Relaxed structures: Pca21 HfO2(110) on P3121 GeO2(10-11)

2 cells of HfO2(110) on 2 of GeO2(10-11), with [001] along [1-210]; the film is strained by −2.2% and −2.2% in the plane and +1.8% along its normal. The learned potential PET-MAD placed the film on the substrate, for up to three pairs of terminations. DFT then relaxed up to 6 Å on each side of the interface, with the rest of the substrate held and the rest of the film rigid, and the same atoms of each slab alone.

The interface (36 Ge, 40 Hf and 152 O atoms), relaxed in r2SCAN+rVV10:
228
Lattice="4.9275 0 0 0 14.1621 0 0 0 51.84" pbc="T T F"
O 1.524 1.927 6.798
O 3.988 9.008 6.798
O 4.482 4.033 7.507
O 2.019 11.114 7.507
Ge 0.605 2.662 7.948
Ge 3.069 9.743 7.948
O 2.32 5.785 8.093
O 4.783 12.866 8.093
Ge 3.925 5.257 8.545
Ge 1.462 12.338 8.545
O 4.749 6.808 8.643
O 2.285 13.889 8.643
Ge 1.492 7.062 8.896
Ge 3.956 14.143 8.896
O 4.391 1.62 8.953
O 1.927 8.701 8.953
O 1.402 3.348 9.434
O 3.866 10.428 9.434
O 3.895 4.797 10.255
O 1.431 11.878 10.255
O 1.803 6.716 10.851
O 4.267 13.797 10.851
Ge 1.156 2.746 11.027
Ge 3.62 9.827 11.027
O 2.004 1.218 11.326
O 4.468 8.299 11.326
Ge 2.807 5.279 11.489
Ge 0.343 12.361 11.489
O 4.503 2.464 11.713
O 2.039 9.545 11.713
Ge 3.618 1 11.915
Ge 1.154 8.081 11.915
O 1.726 4.053 12.059
O 4.19 11.134 12.059
O 3.76 5.784 12.846
O 1.296 12.865 12.846
O 3.76 0.464 13.557
O 1.296 7.545 13.557
O 1.726 2.195 14.344
O 4.19 9.276 14.344
Ge 3.564 5.299 14.519
Ge 1.1 12.38 14.519
O 4.369 3.769 14.808
O 1.905 10.85 14.808
Ge 2.727 0.869 14.904
Ge 0.264 7.95 14.904
O 1.905 5.05 15
O 4.369 12.131 15
Ge 1.1 3.521 15.289
Ge 3.564 10.602 15.289
O 4.19 6.625 15.464
O 1.726 13.706 15.464
O 3.76 1.275 16.251
O 1.296 8.356 16.251
O 1.296 3.035 16.962
O 3.76 10.116 16.962
O 4.19 4.766 17.749
O 1.726 11.847 17.749
Ge 3.564 0.789 17.924
Ge 1.1 7.871 17.924
O 1.905 6.341 18.213
O 4.369 13.422 18.213
Ge 0.264 3.441 18.309
Ge 2.727 10.522 18.309
O 1.905 0.541 18.405
O 4.369 7.622 18.405
Ge 3.564 6.092 18.695
Ge 1.1 13.173 18.695
O 4.19 2.115 18.869
O 1.726 9.196 18.869
O 1.296 3.846 19.656
O 3.76 10.927 19.656
O 3.76 5.607 20.368
O 1.296 12.688 20.368
O 4.112 0.265 21.193
Ge 1.036 3.372 21.31
Ge 3.675 10.389 21.321
O 1.901 7.321 21.385
O 1.82 1.839 21.594
O 4.524 8.876 21.579
O 4.288 3.143 21.712
Ge 0.267 13.145 21.686
Ge 2.822 5.905 21.828
O 2.044 10.159 21.893
Ge 3.477 1.626 22.079
Ge 1.204 8.667 22.233
O 4.301 11.74 22.219
O 1.703 4.644 22.288
O 1.418 13.618 22.908
O 3.805 6.087 23.294
O 3.694 1.41 23.781
O 1.243 8.252 23.943
O 4.046 9.962 24.295
O 4.253 13.005 24.568
Ge 1.062 13.18 24.561
O 1.812 11.624 24.903
O 1.684 2.959 24.98
Ge 3.412 5.989 25.007
Ge 3.548 11.467 25.049
Ge 2.744 1.564 25.231
Ge 0.114 8.796 25.166
O 1.736 5.695 25.367
O 1.638 0.261 25.61
O 3.885 7.516 25.72
Ge 1.072 4.202 26.021
O 4.244 4.702 25.98
O 3.906 1.66 26.483
O 4.17 11.338 26.624
O 0.667 9.019 26.776
O 1.094 3.857 27.723
O 3.006 6.456 28.084
Hf 4.301 8.116 28.121
O 2.971 13.518 28.15
Hf 4.236 0.988 28.327
O 0.502 6.423 28.297
O 0.494 13.439 28.316
Hf 4.21 4.833 28.448
Hf 4.133 11.909 28.464
O 3.347 9.928 28.659
O 3.551 2.903 28.848
O 1.092 1.44 29.308
O 0.902 8.554 29.429
Hf 1.796 6.598 29.829
Hf 1.782 13.603 29.865
Hf 1.91 3.087 30.063
O 0.628 11.572 30.051
O 0.587 4.675 30.172
Hf 2.007 10.01 30.168
O 3.496 0.628 30.297
O 3.068 4.981 30.252
O 3.396 7.854 30.267
O 3.063 11.986 30.325
O 3.081 2.831 31.745
O 1.11 7.03 31.743
O 1.09 14.092 31.733
O 3.139 9.9 31.827
O 0.645 2.651 31.853
O 0.665 9.73 31.912
Hf 4.35 4.48 31.968
Hf 4.384 11.56 31.982
Hf 4.293 1.037 32.116
Hf 4.308 8.101 32.1
O 3.627 6.224 32.654
O 3.637 13.302 32.677
O 1.216 11.858 33.047
O 1.196 4.768 33.054
Hf 1.85 2.877 33.615
Hf 1.85 9.958 33.615
Hf 1.862 6.539 33.752
Hf 1.862 13.62 33.752
O 3.1 1.227 33.899
O 3.1 8.308 33.899
O 0.618 1.133 33.985
O 3.689 3.875 33.953
O 0.618 8.214 33.985
O 3.689 10.957 33.953
O 3.081 6.175 35.434
O 3.081 13.256 35.434
O 1.226 3.433 35.465
O 0.637 6.081 35.52
O 1.226 10.514 35.465
O 0.637 13.162 35.52
Hf 4.325 0.771 35.667
Hf 4.325 7.852 35.667
Hf 4.315 4.43 35.802
Hf 4.315 11.511 35.802
O 3.666 2.536 36.359
O 3.666 9.617 36.359
O 1.201 1.089 36.739
O 1.201 8.17 36.739
Hf 1.85 6.274 37.295
Hf 1.85 13.355 37.295
Hf 1.862 2.854 37.433
Hf 1.862 9.936 37.433
O 3.689 0.191 37.633
O 3.1 4.624 37.579
O 3.689 7.272 37.633
O 3.1 11.705 37.579
O 0.618 4.53 37.666
O 0.618 11.611 37.666
O 3.081 2.491 39.114
O 1.226 6.83 39.146
O 3.081 9.572 39.114
O 1.226 13.911 39.146
O 0.637 2.396 39.201
O 0.637 9.477 39.201
Hf 4.325 4.168 39.348
Hf 4.325 11.249 39.348
Hf 4.315 0.745 39.482
Hf 4.315 7.826 39.482
O 3.666 5.933 40.04
O 3.666 13.014 40.04
O 1.191 4.479 40.43
O 1.191 11.56 40.43
Hf 1.873 2.567 40.931
Hf 1.873 9.648 40.931
Hf 1.844 6.272 41.081
Hf 1.844 13.353 41.081
O 3.102 0.928 41.255
O 3.675 3.608 41.323
O 3.102 8.009 41.255
O 3.675 10.689 41.323
O 0.62 0.863 41.375
O 0.62 7.944 41.375
O 1.169 3.094 42.797
O 3.047 5.875 42.782
O 1.169 10.175 42.797
O 3.047 12.956 42.782
O 0.629 5.84 42.862
O 0.629 12.921 42.862
Hf 4.294 0.478 43.177
Hf 4.308 4.186 43.219
Hf 4.294 7.559 43.177
Hf 4.308 11.267 43.219
O 3.594 2.285 43.637
O 3.594 9.366 43.637
O 1.003 0.814 44.482
Hf 1.898 5.946 44.539
O 1.003 7.895 44.482
Hf 1.898 13.027 44.539
Hf 1.832 2.684 44.592
Hf 1.832 9.765 44.592
O 3.077 4.313 44.866
O 3.077 11.394 44.866
O 0.65 4.252 45.022
O 3.465 7.05 44.97
O 0.65 11.333 45.022
O 3.465 14.131 44.97

The strained slab of Pca21 HfO2(110) alone (40 Hf and 80 O atoms), relaxed in r2SCAN+rVV10:
120
Lattice="4.9275 0 0 0 14.1621 0 0 0 30.72" pbc="T T F"
O 0.152 10.086 6.628
O 3.021 13.434 7.134
O 1.025 3.818 7.167
O 3.042 6.598 7.164
O 0.501 6.568 7.297
O 0.501 13.309 7.316
Hf 4.247 8.337 7.42
Hf 4.233 11.644 7.508
Hf 4.224 0.861 7.575
Hf 4.315 4.88 7.591
O 2.877 9.973 7.593
O 3.509 2.801 7.706
O 1.111 1.297 8.403
O 0.747 8.506 8.78
Hf 1.797 3.158 8.899
Hf 1.788 6.609 8.852
Hf 1.782 13.483 8.894
O 0.596 11.599 9.182
O 3.033 4.93 9.255
O 3.284 8.001 9.327
Hf 1.935 10.011 9.312
O 3.097 11.915 9.347
O 3.56 0.491 9.363
O 0.535 4.867 9.353
O 3.071 2.781 10.763
O 1.102 14.074 10.775
O 0.639 2.679 10.875
O 1.158 7.072 10.861
O 3.123 9.921 10.921
Hf 4.298 4.441 11.049
O 0.625 9.779 11.045
Hf 4.358 11.589 11.093
Hf 4.311 1.075 11.204
Hf 4.334 8.101 11.174
O 3.619 6.236 11.675
O 3.628 13.328 11.753
O 1.174 4.768 12.147
O 1.214 11.877 12.13
Hf 1.846 2.89 12.685
Hf 1.846 9.971 12.685
Hf 1.858 6.551 12.822
Hf 1.858 13.632 12.822
O 3.096 1.24 12.968
O 3.685 3.888 13.022
O 3.096 8.321 12.968
O 3.685 10.969 13.022
O 0.615 1.145 13.055
O 0.615 8.226 13.055
O 1.222 3.445 14.535
O 3.078 6.187 14.503
O 1.222 10.526 14.535
O 3.078 13.268 14.503
O 0.634 6.093 14.59
O 0.634 13.174 14.59
Hf 4.322 0.784 14.737
Hf 4.322 7.865 14.737
Hf 4.311 4.442 14.871
Hf 4.311 11.523 14.871
O 3.663 2.549 15.429
O 3.663 9.63 15.429
O 1.198 1.101 15.809
O 1.198 8.183 15.809
Hf 1.846 6.286 16.365
Hf 1.846 13.367 16.365
Hf 1.858 2.867 16.502
Hf 1.858 9.948 16.502
O 3.096 4.636 16.649
O 3.096 11.717 16.649
O 3.685 0.203 16.703
O 0.615 4.542 16.736
O 3.685 7.285 16.703
O 0.615 11.623 16.736
O 3.078 2.503 18.184
O 1.222 6.842 18.215
O 3.078 9.584 18.184
O 1.222 13.923 18.215
O 0.634 2.409 18.27
O 0.634 9.49 18.27
Hf 4.322 4.18 18.418
Hf 4.322 11.261 18.418
Hf 4.311 0.758 18.552
Hf 4.311 7.839 18.552
O 3.663 5.945 19.109
O 3.663 13.026 19.109
O 1.188 4.492 19.5
O 1.188 11.572 19.5
Hf 1.869 2.58 20
Hf 1.869 9.661 20
Hf 1.84 6.284 20.15
Hf 1.84 13.365 20.15
O 3.099 0.94 20.325
O 3.099 8.021 20.325
O 0.616 0.875 20.445
O 3.671 3.621 20.392
O 0.616 7.956 20.445
O 3.671 10.702 20.392
O 1.166 3.106 21.867
O 0.625 5.853 21.931
O 3.044 5.888 21.851
O 1.166 10.187 21.867
O 0.625 12.934 21.931
O 3.044 12.969 21.851
Hf 4.291 0.49 22.247
Hf 4.291 7.571 22.247
Hf 4.304 4.199 22.288
Hf 4.304 11.28 22.288
O 3.591 2.298 22.706
O 3.591 9.379 22.706
O 0.999 0.826 23.552
Hf 1.895 5.958 23.609
O 0.999 7.907 23.552
Hf 1.895 13.039 23.609
Hf 1.829 2.696 23.662
Hf 1.829 9.777 23.662
O 3.073 4.325 23.935
O 3.073 11.406 23.935
O 3.462 7.063 24.039
O 3.462 14.144 24.039
O 0.647 4.264 24.092
O 0.647 11.345 24.092

The interface (36 Ge, 40 Hf and 152 O atoms), relaxed in r2SCAN+rVV10:
228
Lattice="4.9275 0 0 0 14.1621 0 0 0 51.84" pbc="T T F"
O 1.524 1.927 6.523
O 3.988 9.008 6.523
O 4.482 4.033 7.231
O 2.019 11.114 7.231
Ge 0.605 2.662 7.673
Ge 3.069 9.743 7.673
O 2.32 5.785 7.818
O 4.783 12.866 7.818
Ge 3.925 5.257 8.27
Ge 1.462 12.338 8.27
O 4.749 6.808 8.367
O 2.285 13.889 8.367
Ge 1.492 7.062 8.621
Ge 3.956 14.143 8.621
O 4.391 1.62 8.678
O 1.927 8.701 8.678
O 1.402 3.348 9.158
O 3.866 10.428 9.158
O 3.895 4.797 9.979
O 1.431 11.878 9.979
O 1.803 6.716 10.575
O 4.267 13.797 10.575
Ge 1.156 2.746 10.751
Ge 3.62 9.827 10.751
O 2.004 1.218 11.051
O 4.468 8.299 11.051
Ge 2.807 5.279 11.213
Ge 0.343 12.361 11.213
O 4.503 2.464 11.438
O 2.039 9.545 11.438
Ge 3.618 1 11.64
Ge 1.154 8.081 11.64
O 1.726 4.053 11.784
O 4.19 11.134 11.784
O 3.76 5.784 12.57
O 1.296 12.865 12.57
O 3.76 0.464 13.282
O 1.296 7.545 13.282
O 1.726 2.195 14.069
O 4.19 9.276 14.069
Ge 3.564 5.299 14.243
Ge 1.1 12.38 14.243
O 4.369 3.769 14.533
O 1.905 10.85 14.533
Ge 2.727 0.869 14.629
Ge 0.264 7.95 14.629
O 1.905 5.05 14.725
O 4.369 12.131 14.725
Ge 1.1 3.521 15.014
Ge 3.564 10.602 15.014
O 4.19 6.625 15.189
O 1.726 13.706 15.189
O 3.76 1.275 15.976
O 1.296 8.356 15.976
O 1.296 3.035 16.687
O 3.76 10.116 16.687
O 4.19 4.766 17.474
O 1.726 11.847 17.474
Ge 3.564 0.789 17.649
Ge 1.1 7.871 17.649
O 1.905 6.341 17.938
O 4.369 13.422 17.938
Ge 0.264 3.441 18.034
Ge 2.727 10.522 18.034
O 1.905 0.541 18.13
O 4.369 7.622 18.13
Ge 3.564 6.092 18.419
Ge 1.1 13.173 18.419
O 4.19 2.115 18.594
O 1.726 9.196 18.594
O 1.296 3.846 19.381
O 3.76 10.927 19.381
O 3.76 5.607 20.092
O 1.296 12.688 20.092
O 4.184 0.212 20.819
O 1.67 7.311 20.803
Ge 1.095 3.341 21.042
Ge 3.55 10.432 21.052
O 1.89 1.811 21.337
O 4.357 8.906 21.311
O 4.352 3.075 21.445
Ge 2.681 6.015 21.403
Ge 0.25 13.072 21.434
O 1.896 10.161 21.532
Ge 3.561 1.548 21.756
Ge 1.081 8.63 21.785
O 1.748 4.652 21.991
O 4.195 11.742 22.012
O 3.6 6.539 22.787
O 1.288 13.474 22.779
O 3.788 0.993 23.383
O 1.256 8.057 23.426
O 4.531 4.312 24.156
O 4.114 9.726 24.342
Ge 3.593 5.771 24.355
Ge 1.397 13.011 24.446
O 1.861 2.712 24.536
O 2.268 11.524 24.651
Ge 0.316 8.451 24.835
Ge 3.052 1.478 24.892
O 2.043 5.482 25.097
Ge 0.987 4.048 25.195
Ge 3.81 11.129 25.349
O 4.8 12.686 25.314
O 2.118 0.081 25.421
O 4.489 6.902 25.403
O 4.31 1.923 25.938
O 1.15 9.142 26.144
O 0.316 4.1 26.823
O 4.129 10.965 27.055
Hf 0.138 13.009 27.746
Hf 0.382 6.01 27.835
Hf 0.004 2.12 27.884
O 1.251 0.576 28.031
O 3.974 7.737 28.043
Hf 0.26 9.296 27.987
O 3.745 0.49 28.088
O 2.234 5.171 28.115
O 1.765 11.971 28.054
O 1.457 7.622 28.24
O 1.354 2.706 29.438
O 3.825 2.736 29.509
O 4.649 5.309 29.53
O 4.424 12.45 29.51
O 1.455 9.735 29.554
Hf 2.556 0.962 29.694
O 3.909 9.85 29.654
Hf 2.737 8.022 29.761
Hf 2.592 11.483 29.85
Hf 2.615 4.421 29.86
O 1.956 13.368 30.435
O 2.133 6.286 30.605
O 4.426 0.665 30.79
O 4.574 7.727 30.807
Hf 0.149 2.555 31.369
Hf 0.192 9.643 31.411
Hf 0.213 5.963 31.544
Hf 0.165 13.076 31.522
O 1.994 1.568 31.701
O 1.411 4.177 31.688
O 3.867 4.284 31.727
O 2.073 8.68 31.73
O 1.412 11.301 31.657
O 3.861 11.407 31.748
O 4.476 2.002 33.228
O 1.404 6.341 33.196
O 4.476 9.083 33.228
O 1.404 13.422 33.196
O 3.887 6.435 33.283
O 3.887 13.516 33.283
Hf 2.647 4.664 33.43
Hf 2.647 11.745 33.43
Hf 2.637 1.005 33.564
Hf 2.637 8.086 33.564
O 1.989 2.899 34.122
O 1.989 9.98 34.122
O 4.451 4.346 34.502
O 4.451 11.427 34.502
Hf 0.172 6.242 35.058
Hf 0.172 13.323 35.058
Hf 0.184 2.58 35.195
Hf 0.184 9.661 35.195
O 1.422 0.811 35.342
O 1.422 7.892 35.342
O 3.868 0.905 35.429
O 2.011 5.244 35.396
O 3.868 7.986 35.429
O 2.011 12.325 35.396
O 1.404 2.944 36.877
O 4.476 5.686 36.908
O 1.404 10.025 36.877
O 4.476 12.767 36.908
O 3.887 3.038 36.963
O 3.887 10.119 36.963
Hf 2.647 1.267 37.111
Hf 2.647 8.348 37.111
Hf 2.637 4.69 37.245
Hf 2.637 11.771 37.245
O 1.989 6.583 37.802
O 1.989 13.664 37.802
O 4.451 0.949 38.182
O 4.451 8.03 38.182
Hf 0.172 2.845 38.739
Hf 0.172 9.926 38.739
Hf 0.184 6.265 38.876
Hf 0.184 13.346 38.876
O 1.422 4.495 39.022
O 1.422 11.576 39.022
O 2.011 1.847 39.076
O 3.868 4.589 39.109
O 2.011 8.928 39.076
O 3.868 11.67 39.109
O 4.481 2.281 40.602
O 1.406 6.623 40.561
O 3.879 6.721 40.638
O 4.481 9.362 40.602
O 1.406 13.704 40.561
O 3.879 13.802 40.638
Hf 2.658 4.932 40.764
Hf 2.658 12.013 40.764
Hf 2.652 1.323 40.909
Hf 2.652 8.404 40.909
O 2.006 3.2 41.539
O 2.006 10.281 41.539
O 4.483 4.606 41.824
O 4.483 11.687 41.824
Hf 0.164 6.507 42.407
Hf 0.164 13.588 42.407
O 1.396 1.117 42.72
Hf 0.185 2.924 42.721
O 2.089 5.593 42.738
O 1.396 8.198 42.72
Hf 0.185 10.005 42.721
O 2.089 12.674 42.738
O 3.876 1.163 42.822
O 3.876 8.244 42.822
O 4.58 5.826 44.188
O 4.58 12.907 44.188
Hf 2.583 1.581 44.333
Hf 2.583 8.662 44.333
O 3.855 3.188 44.411
O 1.435 3.262 44.353
O 1.435 10.343 44.353
O 3.855 10.269 44.411
Hf 2.779 5.094 44.482
Hf 2.779 12.175 44.482
O 2.367 6.927 45.3
O 2.367 14.008 45.3

The strained slab of Pca21 HfO2(110) alone (40 Hf and 80 O atoms), relaxed in r2SCAN+rVV10:
120
Lattice="4.9275 0 0 0 14.1621 0 0 0 32" pbc="T T F"
O 4.824 3.994 6.869
O 4.824 11.074 6.869
Hf 0.292 5.827 7.674
Hf 0.292 12.908 7.674
O 1.385 0.648 7.764
O 3.893 0.571 7.808
Hf 0.117 2.257 7.827
O 1.385 7.729 7.764
O 3.893 7.652 7.808
Hf 0.117 9.338 7.827
O 2.11 5.119 7.981
O 2.11 12.2 7.981
O 1.401 2.677 9.335
O 1.401 9.758 9.335
Hf 2.638 0.908 9.439
O 3.85 2.72 9.431
O 4.557 5.316 9.424
Hf 2.638 7.989 9.439
O 3.85 9.801 9.431
O 4.557 12.397 9.424
Hf 2.621 4.409 9.744
Hf 2.621 11.49 9.744
O 2.034 6.309 10.355
O 2.034 13.389 10.355
O 4.488 0.641 10.6
O 4.488 7.722 10.6
Hf 0.179 2.522 11.24
Hf 0.179 9.603 11.24
Hf 0.191 5.988 11.387
Hf 0.191 13.069 11.387
O 1.409 4.197 11.519
O 1.409 11.278 11.519
O 2.025 1.567 11.551
O 3.867 4.295 11.597
O 2.025 8.648 11.551
O 3.867 11.376 11.597
O 1.401 6.334 13.042
O 1.401 13.415 13.042
O 4.473 1.995 13.073
O 3.884 6.428 13.129
O 4.473 9.076 13.073
O 3.884 13.509 13.129
Hf 2.645 4.657 13.276
Hf 2.645 11.738 13.276
Hf 2.634 0.999 13.41
Hf 2.634 8.08 13.41
O 1.986 2.892 13.968
O 1.986 9.973 13.968
O 4.448 4.339 14.348
O 4.448 11.42 14.348
Hf 0.169 6.235 14.904
Hf 0.169 13.316 14.904
Hf 0.181 2.574 15.041
Hf 0.181 9.655 15.041
O 1.419 0.804 15.188
O 2.009 5.237 15.242
O 1.419 7.885 15.188
O 2.009 12.318 15.242
O 3.865 0.898 15.274
O 3.865 7.979 15.274
O 1.401 2.938 16.723
O 1.401 10.018 16.723
O 3.884 3.032 16.809
O 4.473 5.679 16.754
O 3.884 10.113 16.809
O 4.473 12.76 16.754
Hf 2.645 1.26 16.956
Hf 2.645 8.341 16.956
Hf 2.634 4.683 17.091
Hf 2.634 11.764 17.091
O 1.986 6.576 17.648
O 1.986 13.657 17.648
O 4.448 0.942 18.028
O 4.448 8.023 18.028
Hf 0.169 2.838 18.584
Hf 0.169 9.919 18.584
Hf 0.181 6.258 18.722
Hf 0.181 13.339 18.722
O 2.009 1.84 18.922
O 1.419 4.488 18.868
O 2.009 8.921 18.922
O 1.419 11.569 18.868
O 3.865 4.582 18.955
O 3.865 11.663 18.955
O 4.479 2.274 20.448
O 1.403 6.616 20.407
O 4.479 9.355 20.448
O 1.403 13.697 20.407
O 3.877 6.714 20.483
O 3.877 13.795 20.483
Hf 2.655 4.926 20.61
Hf 2.655 12.007 20.61
Hf 2.65 1.317 20.755
Hf 2.65 8.398 20.755
O 2.004 3.193 21.385
O 2.004 10.274 21.385
O 4.48 4.599 21.669
O 4.48 11.68 21.669
Hf 0.161 6.5 22.253
Hf 0.161 13.581 22.253
O 1.393 1.11 22.565
Hf 0.182 2.917 22.567
O 2.086 5.586 22.584
O 1.393 8.191 22.565
Hf 0.182 9.998 22.567
O 2.086 12.667 22.584
O 3.873 1.156 22.668
O 3.873 8.237 22.668
O 4.577 5.819 24.034
O 4.577 12.9 24.034
Hf 2.58 1.574 24.178
O 1.432 3.255 24.199
Hf 2.58 8.655 24.178
O 1.432 10.336 24.199
O 3.852 3.181 24.256
Hf 2.776 5.087 24.328
O 3.852 10.262 24.256
Hf 2.776 12.168 24.328
O 2.364 6.921 25.146
O 2.364 14.002 25.146
